Relaxed crystal structures

Y6Ir5 (Immm), relaxed in r2SCAN:
{"group": "Immm", "cell": {"a": 3.5, "b": 3.366, "c": 41.936}, "sites": [["Y", "4i", 0, 0, 0.4593], ["Y", "4i", 0, 0, 0.3777], ["Y", "4j", 0.5, 0, 0.2899], ["Ir", "2a", 0, 0, 0], ["Ir", "4i", 0, 0, 0.0818], ["Ir", "4j", 0.5, 0, 0.1774]]}

Y3HfIr4 (P4/mmm), relaxed in r2SCAN:
{"group": "P4/mmm", "cell": {"a": 3.297, "c": 14.21}, "sites": [["Y", "1a", 0, 0, 0], ["Y", "2g", 0, 0, 0.2531], ["Hf", "1b", 0, 0, 0.5], ["Ir", "2h", 0.5, 0.5, 0.1286], ["Ir", "2h", 0.5, 0.5, 0.3918]]}

YScIr3Al (R3m), relaxed in r2SCAN:
{"group": "R3m", "cell": {"a": 5.508, "c": 11.737}, "sites": [["Y", "3a", 0, 0, 0.374], ["Sc", "3a", 0, 0, 0.6321], ["Ir", "9b", 0.5004, 0.4996, 0.4947], ["Al", "3a", 0, 0, -0.0062]]}

Y4HfIr5 (P4/mmm), relaxed in r2SCAN:
{"group": "P4/mmm", "cell": {"a": 3.312, "c": 17.715}, "sites": [["Y", "2g", 0, 0, 0.1971], ["Y", "2g", 0, 0, 0.399], ["Hf", "1a", 0, 0, 0], ["Ir", "1d", 0.5, 0.5, 0.5], ["Ir", "2h", 0.5, 0.5, 0.0863], ["Ir", "2h", 0.5, 0.5, 0.2959]]}
